Relaxed structures from a DFT study of Mn on Ga's site in InGaZnO4 (P2/m)

They can include metastable forms and reference structures, such as a clean host or a free molecule. Learned potentials proposed many of the starting structures, and made any amorphous part.

A periodic cell (Ga23In24MnO96Zn24, charge -1, net moment 5 μB), relaxed in DD-r2SCAN (24.7% exact exchange):
168
Lattice="-9.4467 3.2725 -8.5453 -1.9887 -9.8174 8.5453 -7.7065 6.545 8.5453" pbc="T T T"
O -11.384 4.919 -5.382
O -8.552 3.273 -5.26
In -10.444 0.004 -4.252
In -7.585 1.637 -4.274
In -10.443 3.271 -4.25
O -6.625 0 -3.281
O -12.341 3.299 -3.25
O -9.499 -1.636 -3.151
O -9.473 1.636 -3.128
Zn -12.368 0.006 -1.29
Zn -6.652 0.008 -1.306
Zn -12.364 3.281 -1.288
Zn -6.656 3.274 -1.306
Zn -12.366 6.546 -1.308
Ga -9.494 -1.637 -1.224
Ga -9.493 1.641 -1.212
Ga -3.792 1.655 -1.248
Ga -9.498 4.908 -1.221
Ga -15.209 8.181 -1.235
O -4.702 0.042 -1.085
O -10.4 -3.271 -1.031
O -10.397 0 -1.016
O -10.399 3.275 -1.026
O -7.661 -1.636 -0.923
O -13.387 1.644 -0.916
O -7.663 1.642 -0.904
O -13.378 4.916 -0.918
O -3.925 -1.639 0.807
O -9.47 -4.901 0.913
O -9.478 -1.639 0.92
O -0.942 0.161 0.937
O -9.489 1.645 0.928
O -3.76 1.645 0.924
O -15.187 4.897 0.915
O -9.485 4.91 0.921
O -15.204 8.181 0.92
O -6.755 -3.282 1.023
O -12.465 -3.234 1.025
O -12.467 0.012 1.029
O -6.762 0.007 1.037
O -12.457 3.276 1.029
O -6.756 3.278 1.044
O -12.46 6.547 1.033
Ga -7.648 -4.911 1.219
Ga -13.379 -1.618 1.218
Ga -7.642 -1.64 1.217
Mn -1.911 -1.638 1.209
Ga -13.374 1.646 1.221
Ga -7.656 1.64 1.233
Ga -13.363 4.912 1.226
Zn -10.49 -6.532 1.308
Zn -10.501 -3.277 1.292
Zn -4.783 -3.282 1.297
Zn -10.494 -0.001 1.296
Zn -4.785 0.005 1.296
Zn -10.496 3.28 1.334
Zn -16.209 6.531 1.304
O -13.377 -1.631 3.149
O -7.646 -1.645 3.148
O -13.379 1.643 3.145
O -13.377 8.178 3.149
O -7.654 -4.909 3.151
O -7.656 1.635 3.16
O -13.376 4.91 3.15
O -7.67 4.908 3.182
O -10.542 -3.278 3.268
O -4.817 -3.271 3.275
O -1.928 -1.635 3.275
O -10.535 -0.004 3.266
O -4.815 -0.005 3.274
O -16.267 3.279 3.26
O -10.534 3.281 3.3
O -4.831 3.272 3.272
O -16.264 6.549 3.279
O -10.535 6.532 3.301
In -6.713 -6.544 4.252
In -9.571 -4.912 4.272
In -3.851 -4.909 4.263
In -12.431 -3.273 4.269
In -6.705 -3.274 4.265
In -15.293 -1.634 4.259
In -9.568 -1.643 4.258
In -3.838 -1.635 4.291
In -12.433 -0.003 4.252
In -6.704 -0.005 4.259
In -15.295 1.64 4.26
In -9.57 1.631 4.29
In -3.852 1.639 4.266
In -12.435 3.274 4.283
In -6.716 3.27 4.29
In -15.294 4.912 4.261
In -12.435 6.544 4.282
In -9.581 4.907 4.37
O -8.595 -6.545 5.267
O -2.879 -6.535 5.264
O -14.32 -3.261 5.265
O -8.596 -3.277 5.262
O -2.894 -3.296 5.296
O -14.321 0.002 5.256
O -8.589 -0.023 5.255
O -8.591 3.247 5.294
O -14.338 3.274 5.255
O -5.785 -8.16 5.365
O -11.485 -4.906 5.392
O -5.773 -4.91 5.384
O -11.487 -1.64 5.377
O -5.765 -1.64 5.39
O -11.503 1.612 5.359
O -5.762 1.623 5.383
O -17.201 1.651 5.38
O -11.533 4.908 5.392
Zn -2.922 -6.524 7.235
Zn -8.644 -3.287 7.236
Zn -14.36 -0.003 7.228
Zn -8.642 -0.027 7.23
Zn -14.357 3.267 7.233
Ga -5.776 -4.903 7.311
Ga -11.49 -1.648 7.309
Ga -5.771 -1.634 7.317
Ga -17.201 1.636 7.312
Ga -11.498 1.615 7.293
Ga -5.763 1.637 7.314
Zn -8.647 3.247 7.305
Zn -8.648 6.567 7.308
Ga -11.518 4.907 7.359
O -6.685 -6.529 7.521
O -12.392 -3.279 7.507
O -6.678 -3.269 7.514
O -18.078 -0.001 7.475
O -12.4 -0.021 7.511
O -6.673 0.001 7.513
O -12.407 3.227 7.45
O -6.642 3.273 7.477
O -9.672 4.907 7.495
O -3.966 -8.127 7.567
O -9.658 -4.914 7.619
O -3.95 -4.894 7.629
O -9.663 -1.661 7.612
O -15.366 -1.637 7.626
O -15.369 1.631 7.609
O -9.682 1.577 7.557
O -5.764 -4.901 9.473
O -11.479 -1.65 9.466
O -5.76 -1.636 9.463
O -11.466 1.626 9.46
O -8.649 3.107 9.475
O -8.747 -3.288 9.58
O -14.455 -0.002 9.577
O -8.744 -0.044 9.566
Ga -3.913 -8.143 9.77
Zn -6.773 -6.546 9.843
Ga -9.65 -4.915 9.805
Zn -6.781 -3.268 9.846
Ga -9.652 -1.659 9.779
Ga -15.362 -1.637 9.765
Zn -12.485 -0.004 9.838
Zn -6.78 0.006 9.833
Ga -9.631 1.596 9.767
Zn -12.489 -3.279 9.879
O -9.65 -1.643 11.705
O -9.643 1.633 11.703
O -6.824 -3.266 11.816
O -12.524 -0.002 11.812
In -8.708 -3.272 12.838
In -11.562 -1.637 12.837
In -8.704 0.003 12.81
O -10.582 -3.252 13.843
O -7.743 -4.908 13.922

A periodic cell (Ga23In24MnO96Zn24, charge +1, net moment 3 μB), relaxed in r2SCAN:
168
Lattice="-9.5138 3.2959 -8.5977 -2.0024 -9.8877 8.5977 -7.7605 6.5918 8.5977" pbc="T T T"
O -11.471 4.965 -5.417
O -8.619 3.303 -5.327
In -10.5 -0.02 -4.294
In -7.637 1.648 -4.305
In -10.502 3.316 -4.301
O -6.644 0 -3.283
O -12.405 3.276 -3.318
O -9.556 -1.656 -3.165
O -9.571 1.65 -3.194
Zn -12.455 0.01 -1.322
Zn -6.687 -0.003 -1.302
Zn -12.457 3.29 -1.323
Zn -6.7 3.297 -1.314
Zn -12.467 6.592 -1.297
Ga -9.564 -1.643 -1.22
Ga -9.564 1.646 -1.238
Ga -3.808 1.652 -1.221
Ga -9.569 4.945 -1.232
Ga -15.347 8.237 -1.216
O -10.483 -3.289 -1.023
O -10.482 0.004 -1.049
O -4.686 -0.038 -0.965
O -10.482 3.294 -1.042
O -7.713 -1.645 -0.92
O -7.714 1.643 -0.938
O -13.476 1.651 -0.934
O -13.482 4.934 -0.928
O -9.558 -4.933 0.929
O -9.55 -1.635 0.922
O -9.549 1.643 0.914
O -3.81 1.676 0.923
O -15.318 4.931 0.929
O -9.558 4.938 0.927
O -15.335 8.235 0.935
O -12.554 -3.27 1.027
O -6.775 -3.288 1.027
O -12.547 0.009 1.03
O -6.773 0.003 1.024
O -12.553 3.292 1.035
O -6.794 3.292 1.024
O -12.564 6.588 1.031
O -3.668 -1.641 1.069
O -1.11 0.021 1.083
Ga -7.702 -4.937 1.23
Ga -13.468 -1.625 1.239
Ga -7.7 -1.642 1.229
Mn -1.889 -1.648 1.22
Ga -13.465 1.648 1.233
Ga -7.703 1.646 1.228
Ga -13.467 4.935 1.227
Zn -10.575 -6.58 1.3
Zn -10.574 -3.278 1.309
Zn -4.796 -3.311 1.303
Zn -10.576 0.006 1.314
Zn -4.799 0.023 1.305
Zn -10.576 3.286 1.289
Zn -16.332 6.575 1.309
O -1.891 -1.648 3.085
O -7.706 -4.939 3.168
O -13.474 -1.638 3.181
O -7.708 -1.641 3.168
O -13.472 1.643 3.18
O -7.71 1.65 3.172
O -13.465 4.94 3.176
O -7.701 4.94 3.163
O -13.474 8.243 3.169
O -10.621 -3.287 3.287
O -4.851 -3.294 3.275
O -10.623 0.006 3.296
O -4.855 0.008 3.28
O -16.368 3.287 3.309
O -10.617 3.285 3.275
O -4.859 3.303 3.297
O -16.37 6.579 3.283
O -10.62 6.598 3.275
In -9.629 4.942 4.236
In -6.764 -6.59 4.308
In -9.637 -4.934 4.289
In -3.882 -4.947 4.306
In -12.519 -3.281 4.31
In -6.76 -3.292 4.295
In -15.4 -1.645 4.315
In -9.64 -1.643 4.301
In -3.888 -1.646 4.275
In -12.521 0.004 4.316
In -6.762 0.002 4.301
In -15.394 1.644 4.321
In -9.641 1.647 4.299
In -3.883 1.655 4.309
In -12.516 3.288 4.278
In -6.762 3.295 4.297
In -15.388 4.935 4.317
In -12.519 6.596 4.274
O -8.671 -6.589 5.3
O -2.909 -6.599 5.319
O -14.424 -3.294 5.321
O -8.661 -3.292 5.304
O -2.891 -3.272 5.278
O -14.422 -0.002 5.328
O -8.664 0.007 5.313
O -14.395 3.294 5.332
O -8.674 3.311 5.307
O -5.818 -8.26 5.439
O -11.564 -4.936 5.423
O -5.808 -4.938 5.419
O -11.567 -1.642 5.433
O -5.804 -1.645 5.415
O -17.332 1.631 5.448
O -11.57 1.668 5.447
O -5.815 1.653 5.432
O -11.533 4.943 5.414
Zn -2.945 -6.578 7.3
Zn -8.7 -3.296 7.286
Zn -14.466 -0.003 7.308
Zn -8.7 -0.012 7.294
Zn -14.447 3.302 7.31
Zn -8.704 3.269 7.262
Ga -11.538 4.945 7.301
Zn -8.705 6.615 7.262
Ga -5.811 -4.937 7.365
Ga -5.811 -1.65 7.362
Ga -11.571 -1.647 7.374
Ga -11.566 1.645 7.384
Ga -5.819 1.637 7.375
Ga -17.332 1.654 7.387
O -6.725 -6.589 7.553
O -12.489 -3.296 7.573
O -6.727 -3.293 7.559
O -18.27 0.004 7.618
O -12.486 0.003 7.571
O -6.729 -0.008 7.566
O -12.443 3.335 7.643
O -6.753 3.286 7.609
O -3.96 -8.241 7.689
O -9.723 -4.943 7.674
O -3.962 -4.927 7.659
O -9.723 -1.652 7.678
O -15.501 -1.65 7.686
O -9.715 1.646 7.696
O -15.479 1.655 7.686
O -9.701 4.941 7.795
O -5.798 -4.937 9.516
O -11.558 -1.651 9.524
O -5.796 -1.653 9.522
O -11.566 1.624 9.531
O -8.791 -3.303 9.632
O -14.563 -0.003 9.625
O -8.79 -0.023 9.64
O -8.864 3.275 9.686
Ga -3.976 -8.183 9.846
Ga -9.709 -4.948 9.811
Ga -9.711 -1.666 9.833
Ga -15.48 -1.65 9.825
Zn -6.832 -6.567 9.914
Zn -12.585 -3.299 9.886
Zn -6.819 -3.294 9.914
Zn -12.594 -0.02 9.915
Zn -6.815 -0.017 9.923
Ga -9.728 1.592 9.852
O -9.716 -1.658 11.781
O -9.712 1.627 11.785
O -6.86 -3.297 11.898
O -12.625 -0.006 11.896
In -8.763 -3.301 12.896
In -11.645 -1.651 12.899
In -8.76 -0.015 12.917
O -10.678 -3.318 13.906
O -7.833 -4.946 14.045

A periodic cell (Ga23In24MnO96Zn24, net moment 4 μB), relaxed in r2SCAN:
168
Lattice="-9.5138 3.2959 -8.5977 -2.0024 -9.8877 8.5977 -7.7605 6.5918 8.5977" pbc="T T T"
O -11.469 4.959 -5.431
O -8.605 3.295 -5.317
In -10.511 -0.006 -4.334
In -7.634 1.647 -4.303
In -10.512 3.301 -4.337
O -6.662 -0.001 -3.286
O -12.407 3.278 -3.326
O -9.566 -1.644 -3.178
O -9.585 1.648 -3.203
Zn -12.455 0.014 -1.334
Zn -6.711 0.01 -1.304
Ga -9.577 1.652 -1.252
Zn -12.452 3.291 -1.335
Zn -6.705 3.299 -1.313
Zn -12.454 6.586 -1.309
Ga -9.569 -1.642 -1.236
Ga -3.817 1.663 -1.231
Ga -9.569 4.94 -1.24
Ga -15.316 8.236 -1.226
O -10.479 -3.292 -1.036
O -10.485 0.006 -1.042
O -4.735 0.021 -1.039
O -10.485 3.296 -1.045
O -7.721 -1.645 -0.927
O -13.474 1.654 -0.934
O -7.735 1.657 -0.942
O -13.463 4.933 -0.938
O -9.55 -4.933 0.917
O -9.56 -1.639 0.918
O -3.877 -1.645 0.9
O -9.563 1.654 0.923
O -3.798 1.661 0.92
O -15.292 4.929 0.924
O -9.559 4.938 0.929
O -15.31 8.237 0.923
O -12.551 -3.268 1.015
O -6.803 -3.296 1.024
O -12.549 0.011 1.032
O -6.812 0.014 1.027
O -0.998 0.082 1.01
O -12.543 3.294 1.035
O -6.8 3.295 1.031
O -12.547 6.584 1.031
Ga -7.705 -4.945 1.227
Mn -1.927 -1.65 1.168
Ga -13.466 -1.629 1.227
Ga -7.71 -1.644 1.224
Ga -13.462 1.653 1.233
Ga -7.722 1.656 1.238
Ga -13.45 4.936 1.242
Zn -10.563 -6.584 1.3
Zn -10.576 -3.289 1.301
Zn -4.826 -3.31 1.3
Zn -10.576 0.007 1.307
Zn -4.832 0.018 1.298
Zn -10.576 3.295 1.321
Zn -16.316 6.576 1.303
O -1.949 -1.649 3.074
O -7.71 -4.943 3.169
O -13.47 -1.644 3.169
O -7.709 -1.646 3.166
O -13.467 1.654 3.177
O -7.719 1.658 3.183
O -13.452 4.942 3.188
O -7.714 4.941 3.185
O -13.464 8.232 3.173
O -10.618 -3.295 3.282
O -4.862 -3.304 3.279
O -10.613 0.005 3.29
O -4.865 0.009 3.278
O -16.373 3.296 3.288
O -10.615 3.298 3.307
O -4.865 3.299 3.287
O -16.363 6.589 3.283
O -10.615 6.586 3.305
In -6.76 -6.591 4.289
In -9.639 -4.942 4.294
In -3.881 -4.945 4.294
In -12.518 -3.292 4.3
In -6.762 -3.295 4.295
In -15.398 -1.648 4.295
In -9.64 -1.648 4.292
In -3.887 -1.647 4.258
In -12.519 0 4.293
In -6.762 0.001 4.296
In -15.396 1.647 4.298
In -9.64 1.648 4.32
In -3.881 1.651 4.291
In -12.514 3.296 4.323
In -6.762 3.296 4.315
In -15.394 4.941 4.301
In -9.637 4.942 4.315
In -12.514 6.59 4.321
O -8.662 -6.591 5.303
O -2.902 -6.587 5.311
O -14.422 -3.296 5.306
O -8.663 -3.296 5.304
O -2.893 -3.275 5.275
O -14.42 -0.002 5.307
O -8.659 -0.007 5.31
O -14.422 3.296 5.314
O -8.665 3.302 5.344
O -5.816 -8.232 5.425
O -11.569 -4.947 5.414
O -5.81 -4.942 5.419
O -11.568 -1.648 5.422
O -5.805 -1.648 5.415
O -17.324 1.649 5.427
O -11.572 1.638 5.428
O -5.806 1.642 5.423
O -11.548 4.944 5.471
Zn -2.944 -6.573 7.293
Zn -8.704 -3.302 7.286
Zn -14.458 -0.006 7.288
Zn -8.699 -0.02 7.291
Zn -14.466 3.293 7.296
Zn -8.688 3.265 7.327
Zn -8.692 6.618 7.325
Ga -5.814 -4.935 7.362
Ga -11.57 -1.658 7.366
Ga -5.808 -1.648 7.36
Ga -11.574 1.632 7.37
Ga -5.798 1.639 7.367
Ga -17.323 1.651 7.37
Ga -11.601 4.945 7.416
O -6.734 -6.578 7.566
O -12.483 -3.303 7.561
O -6.729 -3.29 7.56
O -18.227 -0.002 7.561
O -12.486 -0.015 7.572
O -6.722 -0.003 7.566
O -12.49 3.275 7.559
O -6.706 3.288 7.563
O -3.974 -8.217 7.654
O -9.727 -4.945 7.671
O -3.965 -4.92 7.657
O -15.471 -1.654 7.677
O -9.725 -1.661 7.673
O -15.475 1.64 7.67
O -9.728 1.621 7.658
O -9.72 4.941 7.788
O -5.799 -4.938 9.517
O -11.559 -1.661 9.527
O -5.794 -1.652 9.519
O -11.555 1.636 9.521
O -8.797 -3.308 9.633
O -14.554 -0.003 9.633
O -8.793 -0.031 9.631
O -8.753 3.212 9.609
Ga -3.95 -8.208 9.822
Ga -9.715 -4.949 9.836
Ga -15.464 -1.654 9.829
Ga -9.713 -1.667 9.837
Ga -9.704 1.615 9.827
Zn -6.825 -6.583 9.903
Zn -12.578 -3.304 9.918
Zn -6.821 -3.293 9.907
Zn -12.577 -0.011 9.906
Zn -6.816 -0.005 9.903
O -9.718 -1.661 11.783
O -9.714 1.634 11.769
O -6.866 -3.295 11.888
O -12.614 -0.006 11.887
In -8.764 -3.3 12.913
In -11.642 -1.651 12.916
In -8.761 -0.005 12.9
O -10.669 -3.305 13.941
O -7.808 -4.946 14.027

A periodic cell (Ga23In24MnO96Zn24, charge -1, net moment 5 μB), relaxed in r2SCAN:
168
Lattice="-9.5138 3.2959 -8.5977 -2.0024 -9.8877 8.5977 -7.7605 6.5918 8.5977" pbc="T T T"
O -11.465 4.953 -5.42
O -8.612 3.295 -5.3
In -10.518 0.004 -4.28
In -7.638 1.648 -4.3
In -10.518 3.293 -4.278
O -6.671 0 -3.294
O -12.428 3.321 -3.265
O -9.565 -1.647 -3.168
O -9.541 1.648 -3.145
Zn -12.455 0.006 -1.296
Zn -6.698 0.007 -1.31
Zn -12.452 3.304 -1.295
Zn -6.704 3.298 -1.311
Zn -12.454 6.593 -1.313
Ga -9.562 -1.649 -1.228
Ga -9.561 1.652 -1.217
Ga -3.82 1.666 -1.249
Ga -9.566 4.942 -1.225
Ga -15.319 8.24 -1.238
O -4.738 0.041 -1.083
O -10.479 -3.295 -1.031
O -10.476 0 -1.017
O -10.478 3.298 -1.027
O -7.712 -1.647 -0.926
O -13.479 1.656 -0.919
O -7.714 1.654 -0.908
O -13.47 4.951 -0.921
O -3.939 -1.651 0.82
O -9.541 -4.938 0.917
O -9.547 -1.651 0.923
O -0.952 0.151 0.943
O -9.558 1.657 0.93
O -3.79 1.656 0.926
O -15.299 4.934 0.918
O -9.556 4.946 0.924
O -15.315 8.239 0.922
O -12.548 -3.259 1.026
O -6.795 -3.306 1.025
O -12.549 0.012 1.03
O -6.802 0.006 1.038
O -12.541 3.3 1.03
O -6.798 3.301 1.045
O -12.543 6.594 1.034
Ga -7.701 -4.946 1.223
Ga -7.694 -1.652 1.221
Mn -1.922 -1.651 1.218
Ga -13.471 -1.631 1.221
Ga -13.467 1.658 1.225
Ga -7.707 1.65 1.236
Ga -13.458 4.947 1.229
Zn -10.569 -6.581 1.313
Zn -10.574 -3.301 1.296
Zn -4.812 -3.303 1.302
Zn -10.568 -0.002 1.301
Zn -4.814 0.002 1.3
Zn -10.569 3.303 1.338
Zn -16.327 6.58 1.309
O -7.708 -4.944 3.168
O -7.701 -1.657 3.164
O -13.472 -1.643 3.165
O -7.71 1.647 3.176
O -13.474 1.654 3.162
O -13.471 4.945 3.166
O -7.725 4.943 3.198
O -13.472 8.237 3.165
O -10.616 -3.301 3.281
O -4.85 -3.294 3.288
O -1.941 -1.646 3.278
O -10.609 -0.004 3.279
O -4.848 -0.005 3.286
O -16.381 3.303 3.274
O -10.608 3.305 3.312
O -4.865 3.296 3.285
O -16.378 6.596 3.292
O -10.609 6.579 3.313
In -6.76 -6.59 4.279
In -9.638 -4.947 4.297
In -3.878 -4.944 4.289
In -12.519 -3.297 4.295
In -6.752 -3.297 4.292
In -9.635 -1.655 4.285
In -15.401 -1.645 4.285
In -3.864 -1.647 4.314
In -12.52 -0.003 4.278
In -6.751 -0.005 4.285
In -9.637 1.643 4.315
In -15.403 1.652 4.286
In -3.879 1.65 4.291
In -12.523 3.298 4.308
In -6.763 3.293 4.316
In -15.402 4.948 4.288
In -12.523 6.591 4.308
In -9.647 4.942 4.392
O -8.656 -6.591 5.307
O -2.899 -6.582 5.304
O -14.421 -3.285 5.304
O -8.657 -3.301 5.301
O -2.914 -3.318 5.333
O -14.422 0.003 5.295
O -8.65 -0.022 5.295
O -14.438 3.298 5.295
O -8.652 3.27 5.334
O -5.824 -8.22 5.402
O -11.565 -4.942 5.428
O -5.812 -4.945 5.421
O -11.567 -1.652 5.413
O -5.805 -1.652 5.426
O -11.582 1.624 5.396
O -5.802 1.636 5.419
O -17.322 1.663 5.416
O -11.612 4.943 5.428
Zn -2.943 -6.572 7.283
Zn -8.706 -3.31 7.283
Zn -14.462 -0.003 7.276
Zn -8.703 -0.026 7.277
Ga -11.579 1.627 7.344
Zn -14.457 3.291 7.281
Ga -5.818 -4.938 7.36
Ga -11.573 -1.66 7.358
Ga -5.813 -1.645 7.366
Ga -17.323 1.647 7.361
Ga -5.805 1.65 7.363
Zn -8.71 3.273 7.351
Ga -11.596 4.942 7.405
Zn -8.71 6.612 7.354
O -18.213 -0.001 7.527
O -12.497 3.253 7.504
O -6.696 3.298 7.528
O -3.989 -8.187 7.62
O -6.738 -6.576 7.572
O -12.485 -3.302 7.558
O -6.731 -3.292 7.565
O -12.492 -0.021 7.562
O -6.726 0.001 7.564
O -9.746 1.591 7.611
O -9.736 4.942 7.551
O -9.723 -4.949 7.67
O -3.974 -4.929 7.677
O -9.728 -1.672 7.662
O -15.471 -1.649 7.675
O -15.474 1.643 7.659
O -5.807 -4.936 9.527
O -11.562 -1.662 9.521
O -5.803 -1.647 9.518
O -11.55 1.637 9.516
O -8.713 3.141 9.534
O -8.802 -3.311 9.633
O -14.552 -0.002 9.631
O -8.8 -0.043 9.62
Ga -3.939 -8.205 9.824
Ga -9.718 -1.67 9.834
Ga -15.47 -1.649 9.822
Ga -9.698 1.61 9.822
Zn -6.82 -6.593 9.901
Ga -9.717 -4.95 9.859
Zn -12.576 -3.302 9.935
Zn -6.827 -3.291 9.903
Zn -12.573 -0.004 9.896
Zn -6.827 0.007 9.89
O -9.719 -1.655 11.774
O -9.712 1.645 11.771
O -6.871 -3.289 11.882
O -12.612 -0.002 11.878
In -8.769 -3.295 12.916
In -11.643 -1.649 12.915
In -8.765 0.003 12.888
O -10.657 -3.276 13.935
O -7.798 -4.943 14.011
